Relaxed structures from a DFT study of C at the coincidence interface of Ir(111) with Ti-terminated TiN(111)

They can include metastable forms and reference structures, such as a clean host or a free molecule. Learned potentials proposed many of the starting structures, and made any amorphous part.

A periodic cell (CIr96N39Ti52), relaxed in r2SCAN with the first 42 atoms held:
188
Lattice="10.8748 0 0 -5.4374 9.4178 0 5.4374 -3.1393 22.7769" pbc="T T T"
N 8.325 -2.415 18.509
N 11.258 -1.698 18.538
N 14.237 -1.001 18.509
N 6.295 -0.256 18.518
N 9.211 0.513 18.538
N 12.149 1.181 18.538
N 10.056 3.412 18.509
N 2.066 4.091 18.518
N 7.945 5.579 18.518
N -0.002 6.277 18.484
N 4.222 1.892 18.575
N 7.121 2.71 18.575
N 4.963 4.812 18.575
Ti 12.946 -2.128 19.702
Ti 5.066 -1.48 19.694
Ti 7.995 -0.733 19.702
Ti 10.873 -0.001 19.678
Ti 2.955 0.66 19.691
Ti 5.984 1.402 19.691
Ti 8.822 2.229 19.691
Ti 11.678 2.857 19.702
Ti 3.658 3.531 19.691
Ti 6.664 4.481 19.691
Ti 9.62 5.127 19.694
Ti 1.621 5.767 19.694
Ti 4.53 6.526 19.691
Ir 9.544 -0.803 21.832
Ir 12.232 -0.751 21.832
Ir 10.843 1.551 21.832
Ir -0.002 6.277 21.841
Ir 4.015 -0.765 21.875
Ir 6.721 -0.771 21.879
Ir 8.104 1.493 21.891
Ir 2.676 1.65 21.891
Ir 9.526 3.86 21.875
Ir 1.407 3.979 21.879
Ir 8.178 6.206 21.879
Ir 2.766 6.319 21.875
Ir 5.526 6.272 21.891
Ir 5.365 1.597 22.014
Ir 6.806 3.848 22.014
Ir 4.136 3.97 22.014
Ir -0.026 1.559 1.369
Ir 2.701 1.57 1.36
Ir 5.459 1.572 1.361
Ir 8.16 1.557 1.36
Ir -1.407 3.924 1.399
Ir 1.319 3.898 1.394
Ir 4.065 3.901 1.361
Ir 6.779 3.944 1.36
Ir 2.738 6.24 1.4
Ir -2.725 6.325 1.396
Ir -0.003 6.279 1.436
Ir 5.442 6.291 1.361
Ir 1.397 8.613 1.395
Ir 4.096 8.619 1.369
Ir -4.08 8.659 1.368
Ir -1.34 8.671 1.399
Ir 1.35 0.792 3.573
Ir 4.077 0.802 3.589
Ir 6.797 0.785 3.586
Ir 9.51 0.777 3.574
Ir -0.023 3.131 3.588
Ir 2.713 3.138 3.586
Ir 5.434 3.14 3.585
Ir 8.137 3.135 3.59
Ir -1.375 5.497 3.599
Ir 1.361 5.482 3.599
Ir 4.087 5.483 3.589
Ir 6.792 5.497 3.586
Ir 2.733 7.837 3.587
Ir -2.722 7.871 3.587
Ir 0.005 7.859 3.598
Ir 5.442 7.851 3.574
Ir 2.716 0.008 5.8
Ir 5.453 0.013 5.798
Ir 8.171 0.012 5.792
Ir 10.872 0.002 5.802
Ir 1.355 2.335 5.792
Ir 4.079 2.349 5.81
Ir 6.797 2.364 5.809
Ir 9.506 2.353 5.799
Ir -0.012 4.695 5.782
Ir 2.717 4.689 5.798
Ir 5.427 4.711 5.809
Ir 8.133 4.722 5.799
Ir -1.373 7.081 5.782
Ir 1.373 7.066 5.781
Ir 4.08 7.064 5.799
Ir 6.776 7.077 5.792
Ir -0.006 6.282 7.907
Ir 4.099 -0.754 7.985
Ir 6.838 -0.78 7.984
Ir 9.525 -0.798 8.025
Ir 12.238 -0.762 8.025
Ir 2.727 1.574 8.031
Ir 5.454 1.586 8.017
Ir 8.148 1.582 8.029
Ir 10.85 1.57 8.025
Ir 1.334 3.887 7.983
Ir 4.076 3.902 8.018
Ir 6.771 3.938 8.017
Ir 9.476 3.936 7.986
Ir 2.726 6.247 7.982
Ir 5.428 6.272 8.028
Ir 8.127 6.321 7.984
Ir 1.371 5.434 10.107
Ir -1.431 5.516 10.112
Ir 0.044 7.899 10.113
Ir 4.141 0.781 10.302
Ir 6.851 0.77 10.303
Ir -0.096 3.127 10.305
Ir 2.667 3.105 10.305
Ir 5.434 3.143 10.348
Ir 8.125 3.206 10.299
Ir 4.031 5.446 10.297
Ir 6.776 5.556 10.305
Ir 2.773 7.781 10.3
Ir -2.69 7.942 10.306
Ir 1.327 0.81 10.354
Ir 9.509 0.754 10.351
Ir 5.465 7.868 10.353
C -0.004 6.279 11.263
Ti 7.929 -0.661 12.498
Ti 10.872 -0.007 12.51
Ti 2.884 0.717 12.488
Ti 5.804 1.467 12.493
Ti 8.802 2.134 12.486
Ti 0.9 2.87 12.499
Ti 3.807 3.645 12.492
Ti 6.695 4.288 12.493
Ti 4.621 6.548 12.487
Ti 7.477 7.191 12.498
Ti 4.923 -1.45 12.557
Ti 9.66 4.979 12.551
Ti 1.725 5.865 12.551
N 9.597 -1.188 13.651
N 12.534 -0.518 13.653
N 4.58 0.25 13.681
N 7.511 0.998 13.679
N 10.485 1.691 13.652
N 2.547 2.404 13.679
N 5.436 3.135 13.701
N 8.361 3.837 13.68
N 0.465 4.589 13.655
N 3.366 5.317 13.681
N 6.248 6.001 13.68
N -1.694 6.712 13.656
N 1.224 7.519 13.655
Ti 11.274 -1.701 14.873
Ti 3.323 -0.974 14.864
Ti 6.268 -0.227 14.86
Ti 9.201 0.498 14.872
Ti 12.14 1.192 14.873
Ti 4.187 1.921 14.865
Ti 7.112 2.664 14.863
Ti 10.048 3.363 14.864
Ti 2.106 4.096 14.86
Ti 5.006 4.824 14.864
Ti 7.931 5.537 14.86
Ti -0.002 6.273 14.893
Ti 2.933 7.018 14.862
N 12.952 -2.187 16.093
N 5.013 -1.449 16.09
N 7.941 -0.713 16.092
N 10.873 -0.004 16.095
N 2.932 0.711 16.104
N 5.857 1.452 16.115
N 8.788 2.18 16.104
N 11.724 2.891 16.092
N 3.766 3.613 16.115
N 6.683 4.344 16.115
N 9.617 5.063 16.09
N 1.675 5.794 16.09
N 4.586 6.516 16.104
Ti 6.688 -1.926 17.335
Ti 9.606 -1.198 17.32
Ti 12.542 -0.502 17.321
Ti 4.609 0.227 17.341
Ti 7.543 0.978 17.337
Ti 10.471 1.692 17.32
Ti 2.51 2.392 17.337
Ti 8.367 3.877 17.34
Ti 0.425 4.583 17.335
Ti 3.33 5.306 17.34
Ti 6.253 6.042 17.337
Ti 9.193 6.751 17.337
Ti 5.436 3.137 17.379

A periodic cell (CIr96N39Ti52), relaxed in r2SCAN with the first 42 atoms held:
188
Lattice="10.8748 0 0 -5.4374 9.4178 0 5.4374 -3.1393 22.7769" pbc="T T T"
N 8.325 -2.415 18.509
N 11.258 -1.698 18.538
N 14.237 -1.001 18.509
N 6.295 -0.256 18.518
N 9.211 0.513 18.538
N 12.149 1.181 18.538
N 10.056 3.412 18.509
N 2.066 4.091 18.518
N 7.945 5.579 18.518
N -0.002 6.277 18.484
N 4.222 1.892 18.575
N 7.121 2.71 18.575
N 4.963 4.812 18.575
Ti 12.946 -2.128 19.702
Ti 5.066 -1.48 19.694
Ti 7.995 -0.733 19.702
Ti 10.873 -0.001 19.678
Ti 2.955 0.66 19.691
Ti 5.984 1.402 19.691
Ti 8.822 2.229 19.691
Ti 11.678 2.857 19.702
Ti 3.658 3.531 19.691
Ti 6.664 4.481 19.691
Ti 9.62 5.127 19.694
Ti 1.621 5.767 19.694
Ti 4.53 6.526 19.691
Ir 9.544 -0.803 21.832
Ir 12.232 -0.751 21.832
Ir 10.843 1.551 21.832
Ir -0.002 6.277 21.841
Ir 4.015 -0.765 21.875
Ir 6.721 -0.771 21.879
Ir 8.104 1.493 21.891
Ir 2.676 1.65 21.891
Ir 9.526 3.86 21.875
Ir 1.407 3.979 21.879
Ir 8.178 6.206 21.879
Ir 2.766 6.319 21.875
Ir 5.526 6.272 21.891
Ir 5.365 1.597 22.014
Ir 6.806 3.848 22.014
Ir 4.136 3.97 22.014
Ir -0.02 1.541 1.373
Ir 8.165 1.539 1.361
Ir 2.705 1.553 1.365
Ir 5.462 1.555 1.363
Ir -1.402 3.906 1.396
Ir 1.322 3.88 1.395
Ir 4.066 3.885 1.363
Ir 6.783 3.926 1.361
Ir 2.742 6.223 1.4
Ir -2.719 6.308 1.394
Ir 0.001 6.261 1.436
Ir 5.446 6.274 1.363
Ir -4.077 8.641 1.375
Ir 1.401 8.596 1.395
Ir 4.099 8.602 1.373
Ir -1.338 8.655 1.401
Ir 9.514 0.747 3.582
Ir 1.357 0.764 3.584
Ir 4.085 0.773 3.591
Ir 6.807 0.755 3.589
Ir -0.015 3.1 3.59
Ir 2.72 3.109 3.59
Ir 5.44 3.112 3.586
Ir 8.143 3.103 3.585
Ir -1.368 5.466 3.588
Ir 1.37 5.453 3.6
Ir 4.092 5.456 3.592
Ir 6.795 5.467 3.585
Ir -2.716 7.842 3.589
Ir 0.014 7.83 3.6
Ir 2.74 7.808 3.592
Ir 5.447 7.819 3.584
Ir 2.731 -0.041 5.804
Ir 5.463 -0.033 5.799
Ir 8.177 -0.033 5.806
Ir 10.88 -0.039 5.809
Ir 1.36 2.3 5.804
Ir 4.088 2.31 5.805
Ir 6.807 2.328 5.811
Ir 9.516 2.315 5.802
Ir -0.008 4.661 5.776
Ir 2.719 4.653 5.806
Ir 5.436 4.673 5.814
Ir 8.151 4.682 5.786
Ir -1.356 7.016 5.767
Ir 1.378 7.022 5.791
Ir 4.085 7.025 5.81
Ir 6.791 7.034 5.8
Ir 4.128 -0.837 7.965
Ir 6.846 -0.833 8.001
Ir 9.535 -0.846 8.038
Ir 12.25 -0.813 8.03
Ir 2.737 1.512 8.01
Ir 5.466 1.524 7.997
Ir 8.156 1.534 8.034
Ir 10.86 1.52 8.037
Ir 1.354 3.833 8
Ir 4.083 3.86 8.007
Ir 6.781 3.889 8.016
Ir 9.484 3.889 7.988
Ir 0.017 6.216 7.95
Ir 2.732 6.193 8.006
Ir 5.437 6.226 8.036
Ir 8.143 6.263 7.982
Ir -1.359 5.494 10.142
Ir 4.183 0.561 10.225
Ir 1.317 5.384 10.177
Ir 0.086 7.734 10.169
Ir 1.322 0.716 10.334
Ir 6.899 0.693 10.319
Ir -0.082 3.094 10.289
Ir 2.607 3.077 10.295
Ir 5.524 3.152 10.313
Ir 8.146 3.158 10.289
Ir 4.039 5.422 10.309
Ir 6.809 5.504 10.303
Ir 2.763 7.725 10.309
Ir -2.662 7.834 10.262
Ir 9.529 0.703 10.359
Ir 5.476 7.808 10.361
C 4.103 2.163 11.301
Ti 4.887 -1.381 12.492
Ti 7.918 -0.649 12.502
Ti 10.873 0.015 12.513
Ti 2.881 0.799 12.489
Ti 5.789 1.496 12.499
Ti 8.792 2.134 12.486
Ti 0.884 2.921 12.514
Ti 6.693 4.315 12.512
Ti 9.635 4.966 12.495
Ti 1.759 5.909 12.501
Ti 4.618 6.575 12.497
Ti 7.469 7.222 12.501
Ti 3.812 3.709 12.584
N 6.644 -1.87 13.62
N 0.455 4.626 13.62
N -1.695 6.731 13.602
N 9.594 -1.167 13.656
N 12.536 -0.484 13.653
N 4.568 0.284 13.672
N 7.506 1.015 13.683
N 10.483 1.713 13.653
N 2.529 2.448 13.713
N 5.433 3.162 13.722
N 8.361 3.853 13.665
N 3.344 5.378 13.706
N 6.25 6.023 13.682
Ti 7.943 5.56 14.847
Ti -0.014 6.299 14.811
Ti 11.277 -1.678 14.873
Ti 3.325 -0.966 14.852
Ti 6.263 -0.217 14.852
Ti 9.199 0.515 14.872
Ti 12.125 1.207 14.885
Ti 4.18 1.946 14.911
Ti 7.115 2.682 14.873
Ti 10.043 3.392 14.857
Ti 2.079 4.142 14.869
Ti 5.01 4.866 14.891
Ti 2.918 7.04 14.869
N 12.955 -2.175 16.088
N 5.01 -1.441 16.075
N 7.935 -0.695 16.093
N 10.87 0.008 16.098
N 2.928 0.718 16.105
N 5.857 1.462 16.118
N 8.787 2.195 16.102
N 11.719 2.907 16.092
N 3.761 3.633 16.124
N 6.685 4.358 16.114
N 9.619 5.082 16.076
N 1.661 5.816 16.083
N 4.58 6.537 16.109
Ti 6.682 -1.923 17.328
Ti 9.606 -1.192 17.319
Ti 12.548 -0.493 17.316
Ti 4.608 0.233 17.346
Ti 7.537 0.983 17.334
Ti 10.465 1.702 17.318
Ti 2.506 2.402 17.341
Ti 8.363 3.882 17.343
Ti 0.42 4.593 17.33
Ti 3.331 5.308 17.348
Ti 6.257 6.048 17.335
Ti 9.196 6.756 17.327
Ti 5.436 3.143 17.386

A periodic cell (CIr96N39Ti52), relaxed in r2SCAN with the first 42 atoms held:
188
Lattice="10.8748 0 0 -5.4374 9.4178 0 5.4374 -3.1393 22.7769" pbc="T T T"
N 8.325 -2.415 18.509
N 11.258 -1.698 18.538
N 14.237 -1.001 18.509
N 6.295 -0.256 18.518
N 9.211 0.513 18.538
N 12.149 1.181 18.538
N 10.056 3.412 18.509
N 2.066 4.091 18.518
N 7.945 5.579 18.518
N -0.002 6.277 18.484
N 4.222 1.892 18.575
N 7.121 2.71 18.575
N 4.963 4.812 18.575
Ti 12.946 -2.128 19.702
Ti 5.066 -1.48 19.694
Ti 7.995 -0.733 19.702
Ti 10.873 -0.001 19.678
Ti 2.955 0.66 19.691
Ti 5.984 1.402 19.691
Ti 8.822 2.229 19.691
Ti 11.678 2.857 19.702
Ti 3.658 3.531 19.691
Ti 6.664 4.481 19.691
Ti 9.62 5.127 19.694
Ti 1.621 5.767 19.694
Ti 4.53 6.526 19.691
Ir 9.544 -0.803 21.832
Ir 12.232 -0.751 21.832
Ir 10.843 1.551 21.832
Ir -0.002 6.277 21.841
Ir 4.015 -0.765 21.875
Ir 6.721 -0.771 21.879
Ir 8.104 1.493 21.891
Ir 2.676 1.65 21.891
Ir 9.526 3.86 21.875
Ir 1.407 3.979 21.879
Ir 8.178 6.206 21.879
Ir 2.766 6.319 21.875
Ir 5.526 6.272 21.891
Ir 5.365 1.597 22.014
Ir 6.806 3.848 22.014
Ir 4.136 3.97 22.014
Ir -0.054 1.587 1.368
Ir 2.672 1.596 1.356
Ir 5.432 1.596 1.362
Ir 8.133 1.584 1.36
Ir 1.293 3.923 1.387
Ir 4.04 3.929 1.36
Ir -1.435 3.952 1.394
Ir 6.754 3.972 1.36
Ir -0.029 6.303 1.436
Ir 2.714 6.267 1.403
Ir 5.417 6.317 1.367
Ir -2.754 6.351 1.393
Ir 1.371 8.637 1.393
Ir 4.069 8.645 1.376
Ir -4.11 8.683 1.373
Ir -1.369 8.693 1.398
Ir 1.302 0.84 3.574
Ir 4.028 0.847 3.581
Ir 6.751 0.828 3.579
Ir 9.465 0.821 3.577
Ir -0.063 3.175 3.58
Ir 2.663 3.182 3.574
Ir 5.387 3.184 3.582
Ir 8.094 3.18 3.585
Ir -1.419 5.54 3.599
Ir 1.315 5.523 3.599
Ir 4.042 5.525 3.593
Ir 6.747 5.54 3.589
Ir -2.769 7.913 3.589
Ir -0.043 7.9 3.596
Ir 2.688 7.877 3.589
Ir 5.397 7.891 3.587
Ir 2.64 0.069 5.788
Ir 5.38 0.074 5.778
Ir 8.11 0.065 5.784
Ir 10.807 0.06 5.809
Ir 1.291 2.408 5.802
Ir 4.013 2.416 5.801
Ir 6.742 2.425 5.794
Ir 9.459 2.422 5.786
Ir 2.654 4.749 5.803
Ir -0.074 4.756 5.784
Ir 5.367 4.767 5.81
Ir 8.079 4.78 5.802
Ir -1.438 7.137 5.785
Ir 1.3 7.112 5.784
Ir 4.011 7.116 5.808
Ir 6.716 7.134 5.802
Ir 6.748 -0.709 7.93
Ir -0.096 6.346 7.948
Ir 3.994 -0.66 7.956
Ir 9.442 -0.739 8.038
Ir 12.151 -0.693 8.034
Ir 10.778 1.646 8.031
Ir 2.643 1.663 8.021
Ir 5.378 1.67 7.981
Ir 8.104 1.656 7.98
Ir 1.252 3.981 8.001
Ir 3.997 3.989 8.02
Ir 6.708 4.017 8.014
Ir 9.402 4.019 8.009
Ir 2.631 6.323 8.018
Ir 5.345 6.339 8.03
Ir 8.04 6.382 7.992
Ir 6.733 0.988 10.126
Ir -0.161 7.923 10.054
Ir 1.159 5.55 10.212
Ir -1.499 5.658 10.196
Ir 2.65 -1.391 10.288
Ir 4.007 0.91 10.272
Ir -0.172 3.231 10.321
Ir 2.562 3.222 10.305
Ir 5.352 3.246 10.347
Ir 8.05 3.297 10.329
Ir 3.912 5.538 10.305
Ir 6.658 5.637 10.325
Ir 2.615 7.88 10.258
Ir 5.34 7.954 10.343
Ir 1.241 0.9 10.38
Ir 9.441 0.851 10.351
C 6.509 -0.585 11.257
Ti 10.914 -0.035 12.516
Ti 2.904 0.666 12.492
Ti 5.833 1.393 12.49
Ti 8.854 2.12 12.488
Ti 0.924 2.843 12.505
Ti 3.839 3.594 12.487
Ti 6.727 4.253 12.49
Ti 9.705 4.92 12.494
Ti 1.84 5.787 12.511
Ti 4.697 6.503 12.489
Ti 7.551 7.127 12.481
Ti 5.028 -1.504 12.559
Ti 8.017 -0.695 12.655
N 0.516 4.557 13.634
N -1.648 6.67 13.646
N 9.68 -1.246 13.693
N 12.571 -0.564 13.652
N 4.618 0.178 13.661
N 7.536 0.969 13.68
N 10.515 1.665 13.66
N 2.575 2.361 13.665
N 5.473 3.087 13.687
N 8.404 3.817 13.674
N 3.427 5.271 13.691
N 6.299 5.971 13.689
N 1.292 7.449 13.683
Ti 7.978 5.511 14.846
Ti 0.037 6.223 14.843
Ti 11.31 -1.728 14.875
Ti 3.357 -1.019 14.859
Ti 6.295 -0.268 14.905
Ti 9.245 0.482 14.892
Ti 12.166 1.169 14.879
Ti 4.215 1.885 14.856
Ti 7.141 2.63 14.863
Ti 10.082 3.349 14.864
Ti 2.14 4.058 14.859
Ti 5.05 4.783 14.862
Ti 2.974 6.966 14.884
N 12.981 -2.209 16.097
N 5.032 -1.48 16.088
N 7.968 -0.734 16.107
N 10.9 -0.023 16.105
N 2.954 0.687 16.098
N 5.876 1.434 16.116
N 8.809 2.169 16.105
N 11.746 2.874 16.093
N 3.79 3.587 16.113
N 6.707 4.323 16.114
N 9.643 5.047 16.085
N 1.695 5.77 16.087
N 4.616 6.488 16.111
Ti 6.695 -1.936 17.338
Ti 9.617 -1.208 17.324
Ti 12.557 -0.512 17.324
Ti 4.615 0.222 17.345
Ti 7.552 0.97 17.34
Ti 10.48 1.686 17.317
Ti 2.52 2.381 17.336
Ti 8.373 3.868 17.343
Ti 0.435 4.576 17.333
Ti 3.344 5.294 17.346
Ti 6.266 6.033 17.337
Ti 9.208 6.742 17.33
Ti 5.444 3.124 17.373

A periodic cell (CIr96N39Ti52), relaxed in r2SCAN with the first 42 atoms held:
188
Lattice="10.8748 0 0 -5.4374 9.4178 0 5.4374 -3.1393 22.7769" pbc="T T T"
N 8.325 -2.415 18.509
N 11.258 -1.698 18.538
N 14.237 -1.001 18.509
N 6.295 -0.256 18.518
N 9.211 0.513 18.538
N 12.149 1.181 18.538
N 10.056 3.412 18.509
N 2.066 4.091 18.518
N 7.945 5.579 18.518
N -0.002 6.277 18.484
N 4.222 1.892 18.575
N 7.121 2.71 18.575
N 4.963 4.812 18.575
Ti 12.946 -2.128 19.702
Ti 5.066 -1.48 19.694
Ti 7.995 -0.733 19.702
Ti 10.873 -0.001 19.678
Ti 2.955 0.66 19.691
Ti 5.984 1.402 19.691
Ti 8.822 2.229 19.691
Ti 11.678 2.857 19.702
Ti 3.658 3.531 19.691
Ti 6.664 4.481 19.691
Ti 9.62 5.127 19.694
Ti 1.621 5.767 19.694
Ti 4.53 6.526 19.691
Ir 9.544 -0.803 21.832
Ir 12.232 -0.751 21.832
Ir 10.843 1.551 21.832
Ir -0.002 6.277 21.841
Ir 4.015 -0.765 21.875
Ir 6.721 -0.771 21.879
Ir 8.104 1.493 21.891
Ir 2.676 1.65 21.891
Ir 9.526 3.86 21.875
Ir 1.407 3.979 21.879
Ir 8.178 6.206 21.879
Ir 2.766 6.319 21.875
Ir 5.526 6.272 21.891
Ir 5.365 1.597 22.014
Ir 6.806 3.848 22.014
Ir 4.136 3.97 22.014
Ir 8.115 1.55 1.349
Ir -0.073 1.553 1.369
Ir 2.655 1.562 1.364
Ir 5.412 1.564 1.359
Ir -1.451 3.917 1.39
Ir 1.276 3.89 1.395
Ir 4.022 3.894 1.362
Ir 6.736 3.937 1.355
Ir 2.695 6.229 1.404
Ir -2.769 6.318 1.393
Ir -0.043 6.271 1.438
Ir 5.397 6.281 1.363
Ir -4.129 8.649 1.376
Ir 1.351 8.604 1.393
Ir 4.048 8.61 1.373
Ir -1.389 8.663 1.399
Ir 1.272 0.786 3.578
Ir 4.004 0.791 3.583
Ir 6.723 0.771 3.578
Ir 9.425 0.769 3.568
Ir -0.1 3.121 3.585
Ir 2.636 3.126 3.591
Ir 5.361 3.126 3.583
Ir 8.065 3.116 3.573
Ir -1.446 5.481 3.596
Ir 1.285 5.468 3.607
Ir 4.011 5.469 3.594
Ir 6.718 5.481 3.581
Ir -0.069 7.844 3.6
Ir 2.653 7.822 3.592
Ir 5.36 7.837 3.579
Ir -2.797 7.856 3.584
Ir 2.608 0 5.777
Ir 5.351 -0.004 5.79
Ir 8.055 -0.016 5.803
Ir 10.748 -0.008 5.778
Ir 1.249 2.334 5.806
Ir 3.984 2.338 5.808
Ir 6.702 2.343 5.8
Ir 9.404 2.334 5.801
Ir -0.11 4.679 5.796
Ir 2.614 4.674 5.81
Ir 5.328 4.691 5.804
Ir 8.038 4.686 5.783
Ir 1.257 7.039 5.8
Ir 3.965 7.044 5.805
Ir -1.472 7.052 5.776
Ir 6.671 7.059 5.776
Ir 3.958 -0.78 7.927
Ir 7.995 6.262 7.936
Ir 6.681 -0.826 8.013
Ir 9.383 -0.825 8.033
Ir 12.078 -0.756 7.953
Ir 8.019 1.547 8.032
Ir 2.601 1.569 8.012
Ir 5.333 1.558 8.019
Ir 10.728 1.551 8.027
Ir 1.213 3.884 8.015
Ir 3.953 3.897 8.023
Ir 6.648 3.913 8.014
Ir 9.343 3.905 7.999
Ir -0.151 6.248 7.976
Ir 2.582 6.217 8.011
Ir 5.284 6.253 8.007
Ir 7.887 7.806 10.038
Ir 3.948 0.817 10.203
Ir 1.107 5.434 10.223
Ir 9.291 5.493 10.18
Ir -0.157 7.79 10.168
Ir 6.7 0.711 10.3
Ir 2.533 3.092 10.326
Ir 5.3 3.126 10.344
Ir 7.974 3.137 10.309
Ir 10.637 3.116 10.322
Ir 3.858 5.425 10.32
Ir 6.594 5.516 10.295
Ir 2.548 7.757 10.29
Ir 5.276 7.85 10.332
Ir 9.354 0.729 10.375
Ir 12.045 0.807 10.366
C 3.744 -0.869 11.262
Ti 8.017 -0.65 12.518
Ti 10.933 0.011 12.501
Ti 5.882 1.506 12.499
Ti 8.869 2.162 12.5
Ti 0.939 2.894 12.495
Ti 3.846 3.646 12.496
Ti 6.757 4.302 12.491
Ti 9.766 4.982 12.498
Ti 1.856 5.863 12.492
Ti 4.713 6.537 12.468
Ti 7.629 7.196 12.468
Ti 2.943 0.738 12.551
Ti 5.091 -1.416 12.706
N 12.607 -0.524 13.645
N 0.544 4.598 13.649
N 9.669 -1.197 13.655
N 4.65 0.272 13.712
N 7.57 1.018 13.675
N 10.534 1.697 13.655
N 2.588 2.421 13.692
N 5.491 3.16 13.703
N 8.445 3.87 13.653
N 3.433 5.321 13.687
N 6.337 6.026 13.662
N -1.595 6.733 13.653
N 1.365 7.504 13.678
Ti 8.01 5.555 14.834
Ti 11.337 -1.695 14.853
Ti 3.377 -0.966 14.915
Ti 6.346 -0.205 14.891
Ti 9.255 0.507 14.876
Ti 12.176 1.202 14.872
Ti 4.242 1.944 14.882
Ti 7.168 2.685 14.866
Ti 10.101 3.379 14.87
Ti 2.155 4.099 14.858
Ti 5.073 4.837 14.858
Ti 0.077 6.265 14.858
Ti 2.984 7.017 14.861
N 12.987 -2.185 16.093
N 5.057 -1.449 16.099
N 7.986 -0.709 16.101
N 10.907 -0.002 16.095
N 2.962 0.721 16.112
N 5.894 1.467 16.12
N 8.823 2.189 16.102
N 11.756 2.897 16.096
N 3.804 3.626 16.117
N 6.723 4.355 16.11
N 9.656 5.07 16.084
N 1.716 5.795 16.094
N 4.632 6.522 16.104
Ti 6.702 -1.924 17.337
Ti 9.626 -1.199 17.319
Ti 12.557 -0.499 17.322
Ti 7.56 0.985 17.336
Ti 10.484 1.697 17.321
Ti 2.523 2.391 17.335
Ti 8.38 3.88 17.343
Ti 0.44 4.588 17.336
Ti 3.349 5.307 17.346
Ti 6.277 6.046 17.327
Ti 9.212 6.75 17.336
Ti 4.626 0.232 17.353
Ti 5.449 3.141 17.381
